Relaxed structures: Fm-3m Cu(111) on Pbca ZnAs(001)

14 cells of Cu(111) on 2 of ZnAs(001), with [2-1-1] along [110]; the film is strained by +5.0% and +0.7% in the plane and −1.9% along its normal. The learned potential PET-MAD placed the film on the substrate, for up to three pairs of terminations. DFT then relaxed up to 6 Å on each side of the interface, with the rest of the substrate held and the rest of the film rigid, and the same atoms of each slab alone.

The interface (48 As, 84 Cu and 48 Zn atoms), relaxed in r2SCAN+rVV10:
180
Lattice="5.6609 7.2148 0 -5.6609 7.2148 0 0 0 46.08" pbc="T T F"
As -2.061 4 6.765
As -0.773 7.605 6.768
As 4.888 7.605 6.768
As -2.061 11.214 6.765
Zn -0.07 2.583 7.319
Zn -2.767 6.191 7.316
Zn 2.894 6.191 7.316
Zn -0.07 9.798 7.319
As 2.081 3.061 8.426
As -4.917 6.665 8.427
As 0.744 6.665 8.427
As 2.081 10.275 8.426
Zn -0.489 4.617 8.728
Zn -2.356 8.223 8.73
Zn 3.305 8.223 8.73
Zn -0.489 11.832 8.728
Zn 0.276 0.868 10.405
Zn -3.106 4.474 10.407
Zn 2.555 4.474 10.407
Zn 0.276 8.082 10.405
As -0.797 3.087 10.67
As -2.034 6.692 10.671
As 3.627 6.692 10.671
As -0.797 10.302 10.67
As 0.777 4.141 12.184
As -3.608 7.749 12.184
As 2.053 7.749 12.184
As 0.777 11.356 12.184
Zn -0.22 6.379 12.424
Zn -2.61 9.986 12.424
Zn 3.051 9.986 12.424
Zn -0.22 13.593 12.424
Zn 0.22 2.771 14.18
Zn -3.051 6.379 14.18
Zn 2.61 6.379 14.18
Zn 0.22 9.986 14.18
As -2.053 4.141 14.42
As -0.777 7.749 14.42
As 4.884 7.749 14.42
As -2.053 11.356 14.42
As 2.053 3.073 15.949
As -4.884 6.681 15.949
As 0.777 6.681 15.949
As 2.053 10.288 15.949
Zn -0.22 4.444 16.189
Zn -2.61 8.051 16.189
Zn 3.051 8.051 16.189
Zn -0.22 11.658 16.189
Zn 0.22 0.836 17.945
Zn -3.051 4.444 17.945
Zn 2.61 4.444 17.945
Zn 0.22 8.051 17.945
As -0.777 3.074 18.185
As -2.053 6.681 18.185
As 3.608 6.681 18.185
As -0.777 10.288 18.185
As 0.777 4.141 19.715
As -3.608 7.749 19.715
As 2.053 7.749 19.715
As 0.777 11.356 19.715
Zn -0.22 6.379 19.955
Zn -2.61 9.986 19.955
Zn 3.051 9.986 19.955
Zn -0.22 13.593 19.955
Zn 0.22 2.771 21.71
Zn -3.051 6.379 21.71
Zn 2.61 6.379 21.71
Zn 0.22 9.986 21.71
As -2.053 4.141 21.951
As -0.777 7.749 21.951
As 4.884 7.749 21.951
As -2.053 11.356 21.951
As -4.879 6.654 23.441
As 2.05 3.067 23.46
As 0.779 6.682 23.481
As 2.048 10.27 23.459
Zn -0.228 4.455 23.718
Zn -2.614 8.068 23.688
Zn 3.063 8.054 23.742
Zn -0.224 11.654 23.739
Zn 0.277 0.837 25.389
Zn -2.978 4.386 25.446
Zn 2.629 4.48 25.386
Zn 0.137 8.029 25.475
As -0.76 3.004 25.69
As -2.119 6.668 25.668
As 3.617 6.668 25.728
As -0.685 10.319 25.772
As 0.797 4.181 27.161
As 1.895 7.595 27.239
As -3.575 7.917 27.195
As 0.969 11.401 27.281
Zn -0.447 6.307 27.411
Zn 3.141 9.798 27.409
Zn -2.521 10.188 27.415
Zn -0.174 13.691 27.4
Cu -2.538 6.457 29.245
Cu 1.456 3.328 29.328
Cu -0.6 4.85 29.348
Cu 1.865 6.016 29.286
Cu 0.179 10.048 29.307
Cu -0.968 2.31 29.381
Cu -2.994 3.92 29.399
Cu 4.246 6.963 29.442
Cu -4.68 7.886 29.376
Cu 2.294 8.569 29.416
Cu -2.187 8.972 29.44
Cu -1.838 11.602 29.399
Cu 0.574 12.583 29.429
Cu -0.16 7.537 29.455
Cu 0.928 4.797 31.335
Cu -1.116 6.31 31.344
Cu 0.535 2.19 31.355
Cu -1.507 3.752 31.376
Cu -3.53 5.327 31.36
Cu 3.304 5.794 31.382
Cu 1.35 7.359 31.395
Cu -3.145 7.84 31.385
Cu 3.746 8.409 31.414
Cu -0.681 8.921 31.393
Cu 1.697 9.939 31.386
Cu -2.743 10.423 31.381
Cu -0.316 11.468 31.412
Cu 0.083 14.033 31.413
Cu -0.413 1.058 33.384
Cu -0.01 3.628 33.362
Cu 2.404 4.651 33.384
Cu -2.031 5.18 33.377
Cu 0.387 6.201 33.368
Cu -4.059 6.718 33.393
Cu 2.83 7.236 33.394
Cu -1.626 7.745 33.369
Cu 0.796 8.78 33.395
Cu -3.653 9.29 33.387
Cu 3.221 9.827 33.389
Cu -1.232 10.323 33.392
Cu 1.206 11.367 33.38
Cu -0.839 12.896 33.397
Cu -0.935 2.478 35.388
Cu 1.491 3.508 35.388
Cu -2.957 4.024 35.388
Cu -0.53 5.054 35.388
Cu 1.896 6.085 35.388
Cu -2.552 6.6 35.388
Cu 4.322 7.116 35.388
Cu -0.126 7.631 35.388
Cu -4.574 8.146 35.388
Cu 2.3 8.662 35.388
Cu -2.148 9.177 35.388
Cu 0.278 10.208 35.388
Cu -1.744 11.754 35.388
Cu 0.683 12.784 35.388
Cu 0.56 2.347 37.383
Cu -1.462 3.893 37.383
Cu 0.964 4.924 37.383
Cu -3.484 5.439 37.383
Cu 3.39 5.955 37.383
Cu -1.058 6.47 37.383
Cu 1.368 7.501 37.383
Cu -3.079 8.016 37.383
Cu 3.795 8.531 37.383
Cu -0.653 9.047 37.383
Cu 1.773 10.078 37.383
Cu -2.675 10.593 37.383
Cu -0.249 11.623 37.383
Cu 0.155 14.2 37.383
Cu -0.371 1.178 39.362
Cu 0.033 3.754 39.362
Cu 2.459 4.785 39.362
Cu -1.988 5.3 39.362
Cu 0.438 6.331 39.362
Cu -4.01 6.846 39.362
Cu 2.864 7.362 39.362
Cu -1.584 7.877 39.362
Cu 0.842 8.908 39.362
Cu -3.606 9.423 39.362
Cu 3.268 9.938 39.362
Cu -1.18 10.454 39.362
Cu 1.246 11.485 39.362
Cu -0.775 13.03 39.362

The slab of Pbca ZnAs(001) alone (48 As and 48 Zn atoms), relaxed in r2SCAN+rVV10:
96
Lattice="5.6609 7.2148 0 -5.6609 7.2148 0 0 0 34.56" pbc="T T F"
As -2.061 4 6.977
As -0.773 7.605 6.979
As 4.888 7.605 6.979
As -2.061 11.214 6.977
Zn -0.07 2.583 7.531
Zn -2.767 6.191 7.527
Zn 2.894 6.191 7.527
Zn -0.07 9.798 7.531
As 2.081 3.061 8.637
As -4.917 6.665 8.638
As 0.744 6.665 8.638
As 2.081 10.275 8.637
Zn -0.489 4.617 8.94
Zn -2.356 8.223 8.942
Zn 3.305 8.223 8.942
Zn -0.489 11.832 8.94
Zn 0.276 0.868 10.616
Zn -3.106 4.474 10.618
Zn 2.555 4.474 10.618
Zn 0.276 8.082 10.616
As -0.797 3.087 10.881
As -2.034 6.692 10.882
As 3.627 6.692 10.882
As -0.797 10.302 10.881
As 0.777 4.141 12.395
As -3.608 7.749 12.395
As 2.053 7.749 12.395
As 0.777 11.356 12.395
Zn -0.22 6.379 12.635
Zn -2.61 9.986 12.635
Zn 3.051 9.986 12.635
Zn -0.22 13.593 12.635
Zn 0.22 2.771 14.391
Zn -3.051 6.379 14.391
Zn 2.61 6.379 14.391
Zn 0.22 9.986 14.391
As -2.053 4.141 14.631
As -0.777 7.749 14.631
As 4.884 7.749 14.631
As -2.053 11.356 14.631
As 2.053 3.073 16.16
As -4.884 6.681 16.16
As 0.777 6.681 16.16
As 2.053 10.288 16.16
Zn -0.22 4.444 16.401
Zn -2.61 8.051 16.401
Zn 3.051 8.051 16.401
Zn -0.22 11.658 16.401
Zn 0.22 0.836 18.156
Zn -3.051 4.444 18.156
Zn 2.61 4.444 18.156
Zn 0.22 8.051 18.156
As -0.777 3.074 18.396
As -2.053 6.681 18.396
As 3.608 6.681 18.396
As -0.777 10.288 18.396
As 0.777 4.141 19.926
As -3.608 7.749 19.926
As 2.053 7.749 19.926
As 0.777 11.356 19.926
Zn -0.22 6.379 20.166
Zn -2.61 9.986 20.166
Zn 3.051 9.986 20.166
Zn -0.22 13.593 20.166
Zn 0.22 2.771 21.922
Zn -3.051 6.379 21.922
Zn 2.61 6.379 21.922
Zn 0.22 9.986 21.922
As -2.053 4.141 22.162
As -0.777 7.749 22.162
As 4.884 7.749 22.162
As -2.053 11.356 22.162
As 2.031 3.061 23.667
As -4.861 6.669 23.668
As 0.8 6.67 23.668
As 2.031 10.276 23.667
Zn -0.303 4.466 23.96
Zn -2.527 8.073 23.96
Zn 3.134 8.073 23.96
Zn -0.303 11.68 23.96
Zn 0.53 1.028 25.603
Zn -3.36 4.635 25.603
Zn 2.3 4.635 25.603
Zn 0.529 8.242 25.604
As -0.763 3.048 25.914
As -2.067 6.655 25.915
As 3.594 6.655 25.915
As -0.763 10.264 25.915
Zn 0.093 6.206 27.016
Zn -2.922 9.814 27.016
Zn 2.739 9.813 27.016
Zn 0.093 13.422 27.015
As 0.753 4.01 27.572
As -3.583 7.617 27.572
As 2.078 7.617 27.573
As 0.754 11.225 27.572

The strained slab of Fm-3m Cu(111) alone (84 Cu atoms), relaxed in r2SCAN+rVV10:
84
Lattice="5.6609 7.2148 0 -5.6609 7.2148 0 0 0 23.04" pbc="T T F"
Cu -0.983 2.322 6.518
Cu 1.444 3.352 6.518
Cu -3.003 3.869 6.517
Cu -0.577 4.898 6.518
Cu 1.848 5.93 6.518
Cu -2.599 6.445 6.518
Cu 4.275 6.96 6.518
Cu -0.172 7.476 6.518
Cu -4.621 7.991 6.518
Cu 2.253 8.507 6.517
Cu -2.195 9.022 6.517
Cu 0.23 10.052 6.517
Cu -1.791 11.598 6.518
Cu 0.636 12.629 6.518
Cu 0.509 2.194 8.504
Cu -1.512 3.741 8.504
Cu 0.914 4.771 8.504
Cu -3.534 5.287 8.504
Cu 3.34 5.802 8.504
Cu -1.107 6.318 8.504
Cu 1.319 7.349 8.504
Cu -3.129 7.864 8.504
Cu 3.743 8.378 8.504
Cu -0.704 8.894 8.504
Cu 1.722 9.925 8.504
Cu -2.725 10.44 8.505
Cu -0.299 11.471 8.504
Cu 0.105 14.048 8.504
Cu -0.421 1.042 10.51
Cu -0.017 3.619 10.51
Cu 2.41 4.649 10.51
Cu -2.038 5.165 10.51
Cu 0.388 6.195 10.51
Cu -4.06 6.711 10.51
Cu 2.814 7.225 10.511
Cu -1.634 7.741 10.51
Cu 0.792 8.772 10.51
Cu -3.656 9.287 10.51
Cu 3.218 9.802 10.51
Cu -1.229 10.318 10.51
Cu 1.197 11.349 10.51
Cu -0.825 12.894 10.51
Cu -0.937 2.464 12.521
Cu 1.489 3.494 12.521
Cu -2.958 4.01 12.521
Cu -0.532 5.04 12.521
Cu 1.894 6.071 12.521
Cu -2.554 6.586 12.521
Cu 4.32 7.102 12.521
Cu -0.128 7.617 12.521
Cu -4.576 8.132 12.521
Cu 2.298 8.648 12.521
Cu -2.15 9.163 12.521
Cu 0.276 10.194 12.521
Cu -1.745 11.74 12.521
Cu 0.681 12.77 12.521
Cu 0.558 2.333 14.516
Cu -1.464 3.879 14.516
Cu 0.962 4.91 14.516
Cu -3.486 5.425 14.516
Cu 3.388 5.941 14.516
Cu -1.059 6.456 14.516
Cu 1.367 7.487 14.516
Cu -3.081 8.002 14.516
Cu 3.793 8.518 14.516
Cu -0.655 9.033 14.516
Cu 1.771 10.063 14.516
Cu -2.677 10.579 14.516
Cu -0.251 11.61 14.516
Cu 0.154 14.186 14.516
Cu -0.373 1.164 16.494
Cu 0.031 3.74 16.494
Cu 2.458 4.771 16.494
Cu -1.99 5.286 16.494
Cu 0.436 6.317 16.494
Cu -4.012 6.832 16.494
Cu 2.862 7.348 16.494
Cu -1.586 7.863 16.494
Cu 0.84 8.894 16.494
Cu -3.608 9.409 16.494
Cu 3.266 9.924 16.494
Cu -1.182 10.44 16.494
Cu 1.245 11.47 16.494
Cu -0.777 13.016 16.494
